Relaxed surfaces of Sr3SnO5 (I4/mcm)

Miller indices refer to the conventional cell with roughly a = 6.9 Å, c = 12.1 Å. A slab's termination, or an adsorbate's site, needn't be the most stable one. Unless it was free, the lattice is the bulk crystal's, which may come from another functional.

A (101) slab (40 O, 8 Sn and 24 Sr atoms), relaxed in r2SCAN+rVV10 with the first 30 atoms held:
72
Lattice="6.8583 0 0 0 13.8101 0 0 0 27.3863" pbc="T T F"
Sr 2.205 4.594 11.78
Sr 5.634 11.499 11.78
O 1.06 2.488 11.894
O 4.489 9.393 11.894
Sn 0 0.898 12.205
Sr 3.429 0.898 12.205
Sr 0 7.803 12.205
Sn 3.429 7.803 12.205
O 4.489 6.213 12.516
O 1.06 13.118 12.516
Sr 5.634 4.107 12.63
Sr 2.205 11.012 12.63
O 5.798 1.435 13.734
O 3.429 3.499 13.693
O 1.06 5.563 13.653
O 2.369 8.34 13.734
O 0 10.404 13.693
O 4.489 12.468 13.653
Sr 1.225 2.891 14.756
Sr 4.654 9.796 14.756
O 2.369 0.785 14.87
O 5.798 7.69 14.87
Sn 0 6.1 15.181
Sr 3.429 6.1 15.181
Sr 0 13.005 15.181
Sn 3.429 13.005 15.181
O 5.798 4.51 15.493
O 2.369 11.415 15.493
Sr 4.654 2.404 15.607
Sr 1.225 9.309 15.607
O 5.318 4.004 8.111
O 1.841 8.791 8.051
O 3.461 1.115 8.467
Sr 1.245 6.454 8.801
Sn 3.822 2.98 8.858
O 2.349 4.3 8.92
O 6.693 11.397 8.913
Sr 1.866 13.032 8.969
Sr 5.277 13.394 9.031
Sn 0.431 9.562 9.147
O 5.909 8.125 9.265
Sr 3.723 9.521 9.432
Sr 0.271 3.071 9.462
O 0.398 0.785 9.648
Sr 4.841 5.874 9.695
O 3.58 11.798 10.052
O 2.798 7.102 10.48
O 0.064 5.444 10.693
O 4.381 3.225 10.756
O 1.228 9.547 10.954
O 5.318 0.055 11.3
O 4.97 0.038 16.087
O 2.201 4.357 16.433
O 5.907 10.678 16.63
O 3.365 8.459 16.693
O 0.631 6.801 16.906
O 6.707 2.106 17.335
Sr 5.446 8.03 17.691
O 3.031 13.118 17.738
Sr 3.158 10.833 17.925
Sr 6.565 4.382 17.955
O 4.378 5.778 18.121
Sn 2.998 4.341 18.239
Sr 5.01 0.509 18.355
Sr 1.563 0.871 18.418
O 3.594 2.506 18.473
O 1.08 9.603 18.466
Sn 6.466 10.923 18.528
Sr 2.184 7.449 18.586
O 6.826 12.789 18.92
O 1.588 5.112 19.335
O 4.969 9.899 19.275

A (100) slab (30 O, 6 Sn and 18 Sr atoms), relaxed in r2SCAN+rVV10 with the first 18 atoms held:
54
Lattice="6.8583 0 0 0 11.9867 0 0 0 26.6676" pbc="T T F"
Sr 2.205 0 12.109
Sr 4.654 5.993 12.109
O 4.489 1.771 12.274
O 2.369 4.222 12.274
O 2.369 7.764 12.274
O 4.489 10.216 12.274
O 0 0 13.334
Sr 0 2.997 13.334
Sn 3.429 2.997 13.334
O 0 5.993 13.334
Sr 0 8.99 13.334
Sn 3.429 8.99 13.334
O 2.369 1.771 14.394
O 4.489 4.222 14.394
O 4.489 7.764 14.394
O 2.369 10.216 14.394
Sr 4.654 0 14.558
Sr 2.205 5.993 14.558
Sr 4.508 0 8.085
Sr 2.35 5.993 8.085
O 5.436 2.057 8.787
O 1.423 3.937 8.787
O 1.423 8.05 8.787
O 5.436 9.93 8.787
Sn 0 2.997 9.757
Sn 0 8.99 9.757
O 3.485 0 9.976
O 3.373 5.993 9.976
Sr 3.429 2.997 10.129
Sr 3.429 8.99 10.129
O 0.928 1.795 10.998
O 5.93 4.198 10.998
O 5.93 7.788 10.998
O 0.928 10.192 10.998
Sr 5.823 0 11.199
Sr 1.036 5.993 11.199
Sr 1.036 0 15.469
Sr 5.823 5.993 15.469
O 5.93 1.795 15.67
O 0.928 4.198 15.67
O 0.928 7.788 15.67
O 5.93 10.192 15.67
Sr 3.429 2.997 16.539
Sr 3.429 8.99 16.539
O 3.373 0 16.692
O 3.485 5.993 16.692
Sn 0 2.997 16.911
Sn 0 8.99 16.911
O 1.423 2.057 17.881
O 5.436 3.937 17.881
O 5.436 8.05 17.881
O 1.423 9.93 17.881
Sr 2.35 0 18.582
Sr 4.508 5.993 18.582

A (001) slab (20 O, 4 Sn and 12 Sr atoms), relaxed in r2SCAN+rVV10 with the first 14 atoms held:
36
Lattice="6.8583 0 0 0 6.8583 0 0 0 27.3867" pbc="T T F"
O 2.369 1.06 11.922
O 5.798 2.369 11.922
O 1.06 4.489 11.922
O 4.489 5.798 11.922
O 0 0 13.693
Sr 4.654 1.225 13.693
Sr 1.225 2.205 13.693
O 3.429 3.429 13.693
Sr 5.634 4.654 13.693
Sr 2.205 5.634 13.693
O 2.369 1.06 15.464
O 5.798 2.369 15.464
O 1.06 4.489 15.464
O 4.489 5.798 15.464
O 2.392 3.399 6.703
Sr 2.825 1.579 7.78
Sr 1.008 4.651 7.807
O 2.073 6.196 9.373
O 1.379 2.665 9.487
O 4.487 1.343 9.631
O 5.915 4.77 9.565
Sn 3.443 0.012 10.598
Sn 6.838 3.431 10.616
Sr 0.002 6.799 11.011
Sr 3.427 3.363 11.094
Sr 6.856 0.067 16.293
Sr 3.431 3.488 16.376
Sn 0.014 3.417 16.789
Sn 3.409 6.857 16.771
O 1.058 2.086 17.755
O 2.486 5.517 17.821
O 4.808 0.764 17.9
O 5.502 4.091 18.014
Sr 6.254 1.85 19.607
Sr 4.437 5.636 19.579
O 5.821 0.03 20.683

A (101) slab (60 O, 12 Sn and 36 Sr atoms), relaxed in r2SCAN+rVV10 with the first 42 atoms held:
108
Lattice="6.8583 0 0 0 13.8101 0 0 0 33.3391" pbc="T T F"
O 5.798 1.435 13.734
O 3.429 3.499 13.693
O 1.06 5.563 13.653
O 2.369 8.34 13.734
O 0 10.404 13.693
O 4.489 12.468 13.653
Sr 1.225 2.891 14.756
Sr 4.654 9.796 14.756
O 2.369 0.785 14.87
O 5.798 7.69 14.87
Sn 0 6.1 15.181
Sr 3.429 6.1 15.181
Sr 0 13.005 15.181
Sn 3.429 13.005 15.181
O 5.798 4.51 15.493
O 2.369 11.415 15.493
Sr 4.654 2.404 15.607
Sr 1.225 9.309 15.607
O 2.369 3.86 16.629
O 5.798 10.765 16.629
O 0 1.796 16.67
O 1.06 6.638 16.71
O 3.429 8.701 16.67
O 4.489 13.543 16.71
Sr 2.205 1.188 17.732
Sr 5.634 8.093 17.732
O 4.489 5.987 17.846
O 1.06 12.892 17.846
Sr 0 4.397 18.158
Sn 3.429 4.397 18.158
Sn 0 11.302 18.158
Sr 3.429 11.302 18.158
O 4.489 2.807 18.469
O 1.06 9.712 18.469
Sr 5.634 0.701 18.583
Sr 2.205 7.606 18.583
O 3.429 0.093 19.646
O 1.06 2.157 19.606
O 0 6.998 19.646
O 4.489 9.062 19.606
O 2.369 4.935 19.686
O 5.798 11.84 19.686
O 5.448 3.895 8.139
O 1.984 8.904 8.058
O 3.319 1.136 8.646
Sr 1.394 6.498 8.772
Sn 3.927 2.961 8.929
O 2.521 4.348 8.859
Sr 5.155 13.341 8.998
O 6.153 8.152 9.298
Sr 3.998 9.452 9.317
Sn 0.691 9.568 9.33
Sr 0.459 3.179 9.445
O 6.836 11.387 9.404
Sr 5.021 5.87 9.664
Sr 1.854 13.134 9.673
O 0.107 0.907 9.798
O 3.661 11.651 9.924
O 3.083 7.127 10.236
O 0.22 5.41 10.632
O 4.386 3.278 10.845
O 1.534 9.251 11.128
O 4.932 0.073 11.291
Sr 2.359 4.661 11.803
Sr 5.603 11.569 11.782
Sn 6.623 0.941 11.883
O 0.924 2.602 11.996
Sn 3.227 7.889 12.042
O 4.531 9.364 11.95
O 1.048 13.202 12.185
Sr 6.647 8.007 12.442
Sr 3.333 1.364 12.49
O 4.374 6.31 12.562
Sr 5.666 4.17 12.691
Sr 2.102 11.051 12.679
Sr 4.622 6.328 20.648
Sr 1.327 13.257 20.661
O 5.914 4.187 20.777
Sr 0.096 9.134 20.849
Sr 3.64 2.49 20.897
O 2.381 11.106 21.154
Sn 0.202 2.608 21.297
O 2.505 7.895 21.343
O 5.757 1.133 21.389
Sr 1.07 5.836 21.536
Sn 3.665 9.556 21.456
Sr 4.684 12.738 21.557
O 5.356 10.424 22.048
O 1.895 1.246 22.211
O 5.901 7.219 22.494
O 3.209 5.087 22.707
O 0.346 3.371 23.103
O 6.626 12.657 23.415
O 3.322 9.59 23.541
Sr 5.267 4.628 23.675
Sr 1.575 11.173 23.667
Sr 2.97 7.318 23.894
O 3.452 12.92 23.935
Sn 2.738 0.929 24.009
Sr 6.29 1.046 24.023
O 4.135 2.345 24.042
Sr 5.133 10.967 24.341
Sn 6.361 7.536 24.41
O 0.908 6.149 24.48
Sr 2.035 3.999 24.568
O 0.111 9.361 24.693
O 4.839 6.602 25.2
O 1.445 1.593 25.281

A (100) slab (50 O, 10 Sn and 30 Sr atoms), relaxed in r2SCAN+rVV10 with the first 30 atoms held:
90
Lattice="6.8583 0 0 0 11.9867 0 0 0 33.5259" pbc="T T F"
O 2.369 1.771 14.394
O 4.489 4.222 14.394
O 4.489 7.764 14.394
O 2.369 10.216 14.394
Sr 4.654 0 14.558
Sr 2.205 5.993 14.558
Sr 1.225 0 15.538
Sr 5.634 5.993 15.538
O 5.798 1.771 15.703
O 1.06 4.222 15.703
O 1.06 7.764 15.703
O 5.798 10.216 15.703
O 3.429 0 16.763
Sn 0 2.997 16.763
Sr 3.429 2.997 16.763
O 3.429 5.993 16.763
Sn 0 8.99 16.763
Sr 3.429 8.99 16.763
O 1.06 1.771 17.823
O 5.798 4.222 17.823
O 5.798 7.764 17.823
O 1.06 10.216 17.823
Sr 5.634 0 17.987
Sr 1.225 5.993 17.987
Sr 2.205 0 18.968
Sr 4.654 5.993 18.968
O 4.489 1.771 19.132
O 2.369 4.222 19.132
O 2.369 7.764 19.132
O 4.489 10.216 19.132
Sr 4.523 0 8.016
Sr 2.335 5.993 8.016
O 5.414 2.082 8.699
O 1.444 3.911 8.699
O 1.444 8.076 8.699
O 5.414 9.904 8.699
Sn 0 2.997 9.654
Sn 0 8.99 9.654
O 3.482 0 9.895
O 3.376 5.993 9.895
Sr 3.429 2.997 10.103
Sr 3.429 8.99 10.103
O 0.888 1.799 10.928
O 5.97 4.194 10.928
O 5.97 7.792 10.928
O 0.888 10.188 10.928
Sr 5.784 0 11.201
Sr 1.074 5.993 11.201
Sr 2.167 0 11.958
Sr 4.691 5.993 11.958
O 4.432 1.764 12.239
O 2.426 4.229 12.239
O 2.426 7.758 12.239
O 4.432 10.222 12.239
Sr 0 2.997 13.21
Sr 0 8.99 13.21
O 0.001 0 13.321
O -0.001 5.993 13.321
Sn 3.429 2.997 13.363
Sn 3.429 8.99 13.363
O -0.001 0 20.204
Sn 3.429 2.997 20.163
O 0.001 5.993 20.204
Sn 3.429 8.99 20.163
Sr 0 2.997 20.316
Sr 0 8.99 20.316
O 2.426 1.764 21.287
O 4.432 4.229 21.287
O 4.432 7.758 21.287
O 2.426 10.222 21.287
Sr 4.691 0 21.568
Sr 2.167 5.993 21.568
Sr 1.074 0 22.325
Sr 5.784 5.993 22.325
O 5.97 1.799 22.598
O 0.888 4.194 22.598
O 0.888 7.792 22.598
O 5.97 10.188 22.598
Sr 3.429 2.997 23.423
Sr 3.429 8.99 23.423
O 3.376 0 23.631
O 3.482 5.993 23.631
Sn 0 2.997 23.872
Sn 0 8.99 23.872
O 1.444 2.082 24.827
O 5.414 3.911 24.827
O 5.414 8.076 24.827
O 1.444 9.904 24.827
Sr 2.335 0 25.51
Sr 4.523 5.993 25.51
